Relaxed surfaces of RaSiN2 (Cmce)

Miller indices refer to the conventional cell with roughly a = 5.7 Å, b = 11.8 Å, c = 7.7 Å. A slab's termination, or an adsorbate's site, needn't be the most stable one. Unless it was free, the lattice is the bulk crystal's, which may come from another functional.

A (010) slab (16 N, 8 Ra and 8 Si atoms), relaxed in r2SCAN+rVV10:
32
Lattice="5.6622 0 0 0 7.7389 0 0 0 25.5516" pbc="T T F"
Ra 2.831 4.245 8.007
Ra 0 7.364 8.007
N 0 4.481 8.694
N 2.831 7.128 8.694
N 1.416 1.935 8.878
N 4.247 1.935 8.878
Si 2.831 1.054 9.313
Si 0 2.815 9.313
Si 0 4.965 10.407
Si 2.831 6.643 10.407
N 1.416 5.804 10.916
N 4.247 5.804 10.916
N 2.831 0.56 11.029
N 0 3.309 11.029
Ra 0 0.526 11.769
Ra 2.831 3.343 11.769
Ra 0 4.396 13.782
Ra 2.831 7.213 13.782
N 2.831 4.43 14.523
N 0 7.178 14.523
N 1.416 1.935 14.636
N 4.247 1.935 14.636
Si 0 1.096 15.145
Si 2.831 2.774 15.145
Si 2.831 4.923 16.238
Si 0 6.685 16.238
N 1.416 5.804 16.674
N 4.247 5.804 16.674
N 0 0.611 16.857
N 2.831 3.258 16.857
Ra 2.831 0.375 17.545
Ra 0 3.494 17.545

A (010) slab (24 N, 12 Ra and 12 Si atoms), relaxed in r2SCAN+rVV10 with the first 16 atoms held:
48
Lattice="5.6622 0 0 0 7.7389 0 0 0 31.3953" pbc="T T F"
Ra 0 4.361 13.804
Ra 2.831 7.247 13.804
N 2.831 4.444 14.528
N 0 7.165 14.528
N 1.416 1.935 14.672
N 4.247 1.935 14.672
Si 0 1.083 15.164
Si 2.831 2.787 15.164
Si 2.831 4.952 16.231
Si 0 6.656 16.231
N 1.416 5.804 16.723
N 4.247 5.804 16.723
N 0 0.574 16.867
N 2.831 3.295 16.867
Ra 2.831 0.492 17.592
Ra 0 3.378 17.592
Ra 2.831 4.245 8.01
Ra 0 7.364 8.01
N 0 4.48 8.701
N 2.831 7.128 8.701
N 1.416 1.935 8.884
N 4.247 1.935 8.884
Si 2.831 1.054 9.319
Si 0 2.815 9.319
Si 0 4.964 10.413
Si 2.831 6.644 10.413
N 1.416 5.804 10.921
N 4.247 5.804 10.921
N 2.831 0.561 11.035
N 0 3.308 11.035
Ra 0 0.515 11.771
Ra 2.831 3.354 11.771
Ra 2.831 4.385 19.624
Ra 0 7.223 19.624
N 0 4.431 20.36
N 2.831 7.177 20.36
N 1.416 1.935 20.475
N 4.247 1.935 20.475
Si 2.831 1.095 20.982
Si 0 2.775 20.982
Si 0 4.924 22.076
Si 2.831 6.685 22.076
N 1.416 5.804 22.512
N 4.247 5.804 22.512
N 2.831 0.611 22.695
N 0 3.259 22.695
Ra 0 0.375 23.385
Ra 2.831 3.494 23.385
